Relaxed surfaces of Ta11O2 (P1)

Miller indices refer to the conventional cell with roughly a = 7.5 Å, b = 7.5 Å, c = 8.2 Å, alpha = 103.3°, beta = 96.4°, gamma = 104.4°. A slab's termination, or an adsorbate's site, needn't be the most stable one. Unless it was free, the lattice is the bulk crystal's, which may come from another functional.

A (-311) slab (20 O and 110 Ta atoms), relaxed in r2SCAN with the first 34 atoms held:
130
Lattice="12.2255 0 0 4.2567 14.1839 0 0 0 26.9551" pbc="T T F"
Ta 11.561 6.777 11.28
Ta 12.478 13.164 11.286
O 10.95 11.781 12.233
O 12.34 3.364 12.332
O 2.683 4.617 12.278
O 3.57 11.065 12.263
Ta 3.515 1.221 13.283
Ta 10.846 1.977 13.283
Ta 4.26 7.701 13.276
Ta 6.841 8.985 13.34
Ta 8.786 3.841 13.404
Ta 14.518 9.64 13.447
Ta 9.646 10.275 13.435
Ta 7.498 12.234 13.435
Ta 8.434 0.615 13.499
Ta 6.266 2.499 13.502
Ta 11.425 5.075 13.462
Ta 6.686 5.779 13.528
Ta 14.044 6.387 13.471
Ta 9.271 7.105 13.487
Ta 11.894 8.37 13.544
Ta 14.927 12.841 13.506
Ta 10.121 13.49 13.464
Ta 5.254 14.153 13.51
Ta 4.259 4.435 13.605
Ta 12.457 11.482 13.627
Ta 1.684 3.152 13.7
Ta 5.024 10.949 13.694
O 12.382 1.769 14.647
O 5.002 1.053 14.677
O 5.803 7.536 14.746
O 8.371 8.789 14.692
Ta 4.309 6.149 15.697
Ta 9.948 11.873 15.69
O 5.082 9.285 7.613
O 9.762 0.372 7.671
O 7.738 10.476 7.721
O 11.358 13.316 7.773
Ta 3.849 7.874 8.416
Ta 8.666 6.954 8.485
Ta 10.732 1.856 8.666
Ta 1.158 3.121 8.742
Ta 13.672 6.452 8.665
Ta 6.841 8.972 8.745
Ta 14.046 9.717 8.749
Ta 9.524 10.128 8.671
Ta 4.516 10.915 8.734
Ta 14.634 12.954 8.736
Ta 9.576 13.729 8.679
Ta 8.038 0.647 8.797
Ta 3.27 1.402 8.808
Ta 8.504 3.851 8.813
Ta 3.645 4.597 8.792
Ta 11.19 5.096 8.826
Ta 11.956 11.704 8.823
Ta 7.24 12.118 8.808
Ta 5.888 2.63 8.891
Ta 6.254 5.77 8.911
Ta 11.591 8.284 8.877
Ta 5.094 14.087 8.857
O 10.183 6.885 9.776
O 5.271 7.581 9.819
Ta 9.53 11.944 10.768
Ta 10.824 3.537 10.892
Ta 13.418 4.812 10.89
Ta 14.327 11.26 10.912
Ta 3.994 6.091 11.039
Ta 14.079 8.037 11.013
Ta 9.289 8.672 11.045
Ta 4.448 9.326 11.027
Ta 7.437 13.868 11.003
Ta 10.679 0.303 11.069
Ta 5.847 0.93 11.065
Ta 0.999 1.606 11.083
Ta 8.409 2.22 11.118
Ta 3.609 2.946 11.094
Ta 8.853 5.471 11.068
Ta 11.853 9.974 11.115
Ta 7.062 10.584 11.078
Ta 4.888 12.53 11.109
Ta 6.258 4.173 11.157
Ta 6.811 7.35 11.195
Ta 9.185 5.399 15.687
Ta 11.099 0.319 15.829
Ta 8.919 2.204 15.825
Ta 14.449 8.021 15.827
Ta 7.952 13.817 15.843
Ta 4.135 2.829 15.883
Ta 11.534 3.469 15.877
Ta 6.692 4.151 15.937
Ta 1.88 4.763 15.928
Ta 11.939 6.678 15.905
Ta 4.861 9.248 15.855
Ta 7.469 10.552 15.866
Ta 14.906 11.273 15.929
Ta 12.726 13.128 15.934
Ta 9.921 8.648 16.039
Ta 12.349 9.943 15.972
Ta 5.314 12.567 15.952
Ta 6.488 0.905 16.068
Ta 1.659 1.51 16.067
Ta 7.328 7.327 16.152
O 10.672 5.203 17.111
O 5.869 5.966 17.089
O 11.436 11.64 17.179
Ta 10.283 13.444 18.046
Ta 11.492 1.876 18.089
Ta 9.313 3.739 18.085
Ta 4.4 4.515 18.061
Ta 2.213 6.429 18.11
Ta 9.613 6.978 18.118
Ta 14.802 9.582 18.124
Ta 8.839 0.541 18.199
Ta 3.979 1.304 18.184
Ta 6.623 2.583 18.243
Ta 1.876 3.174 18.213
Ta 4.8 7.677 18.202
Ta 9.912 10.323 18.17
Ta 5.179 10.848 18.193
Ta 7.736 12.152 18.168
Ta 15.447 12.868 18.18
Ta 5.767 14.093 18.236
Ta 12.254 8.376 18.335
Ta 7.504 8.981 18.262
Ta 12.109 5.076 18.512
Ta 7.295 5.554 18.508
Ta 12.831 11.52 18.63
O 4.404 9.279 19.269
O 11.624 10.018 19.361
O 13.755 13.096 19.359

A (001) slab (16 O and 88 Ta atoms), relaxed in r2SCAN with the first 48 atoms held:
104
Lattice="7.4559 0 0 3.7123 14.4394 0 0 0 30.4531" pbc="T T F"
Ta 7.681 3.002 12.277
Ta 4.809 6.669 12.271
Ta 9.537 10.222 12.277
Ta 6.665 13.888 12.271
Ta 0.24 0.196 13.004
Ta 4.946 3.788 12.972
Ta 2.096 7.415 13.004
Ta 6.802 11.008 12.972
Ta 2.412 4.742 13.596
Ta 4.268 11.962 13.596
Ta 4.991 0.951 13.663
Ta 6.847 8.171 13.663
Ta 2.459 1.939 14.239
Ta 4.315 9.159 14.239
Ta 7.159 5.462 14.274
Ta 9.015 12.682 14.274
O 8.306 3.506 14.374
O 10.163 10.725 14.374
O 0.962 0.784 15.067
O 5.663 4.322 15.094
Ta 4.266 6.183 15.085
O 2.818 8.004 15.067
O 7.519 11.542 15.094
Ta 6.122 13.402 15.085
Ta 6.785 2.35 15.227
Ta 8.641 9.569 15.227
Ta 4.133 3.215 15.937
Ta 8.84 6.782 15.937
Ta 5.989 10.435 15.937
Ta 10.696 14.002 15.937
Ta 4.378 0.469 16.531
Ta 1.555 4.07 16.505
Ta 6.234 7.689 16.531
Ta 3.411 11.29 16.505
Ta 1.695 1.252 17.185
Ta 6.309 4.903 17.177
Ta 3.551 8.471 17.185
Ta 8.166 12.123 17.177
Ta 6.603 2.221 17.911
Ta 3.581 5.627 17.899
Ta 8.459 9.441 17.911
Ta 5.437 12.847 17.899
O 5.111 1.047 18.672
Ta 3.718 2.816 18.668
Ta 8.357 6.496 18.65
O 6.967 8.267 18.672
Ta 5.575 10.036 18.668
Ta 10.213 13.715 18.65
Ta 2.987 8.077 7.618
Ta 3.37 5.4 8.325
Ta 7.913 9.13 8.327
Ta 6.002 1.85 8.405
Ta 5.182 12.613 8.384
Ta 8.235 6.38 8.841
Ta 5.15 9.8 8.847
Ta 3.28 2.55 8.874
Ta 9.91 13.477 8.935
Ta 5.436 7.078 9.442
Ta 10.068 10.708 9.446
Ta 8.181 3.587 9.462
Ta 7.348 14.295 9.504
Ta 0.994 0.813 9.905
Ta 5.417 4.166 10.04
Ta 7.268 11.428 10.016
Ta 2.892 8.029 10.161
Ta 5.595 1.398 10.929
Ta 2.776 5.088 10.889
O 8.825 6.853 10.906
Ta 7.466 8.628 10.908
Ta 4.619 12.324 10.89
O 10.752 14.12 10.931
Ta 2.887 2.258 11.523
Ta 4.804 9.503 11.544
Ta 7.3 5.633 11.561
Ta 9.189 12.88 11.584
Ta 1.096 3.728 19.293
Ta 2.927 10.923 19.35
Ta 5.468 7.079 19.376
Ta 7.345 14.301 19.466
Ta 5.778 4.391 19.942
Ta 1.061 0.889 20.01
Ta 2.988 8.097 20.081
Ta 7.64 11.596 20.146
Ta 7.71 8.809 20.668
Ta 4.965 12.477 20.653
Ta 5.829 1.65 20.816
Ta 3.115 5.209 20.844
Ta 9.917 13.39 21.347
Ta 8.044 6.189 21.354
Ta 5.051 9.682 21.379
Ta 3.034 2.248 21.495
Ta 8.01 3.553 21.913
Ta 5.47 6.955 22.008
Ta 9.633 10.42 22.068
Ta 7.081 13.709 22.082
O 8.446 12.126 22.177
Ta 0.553 0.931 22.625
Ta 5.139 3.971 22.567
Ta 2.813 7.494 22.719
O 6.747 5.274 22.801
O 6.481 2.343 22.862
O 3.966 5.729 22.861
O 2.552 0.807 23.029
O 2.588 9.228 23.532
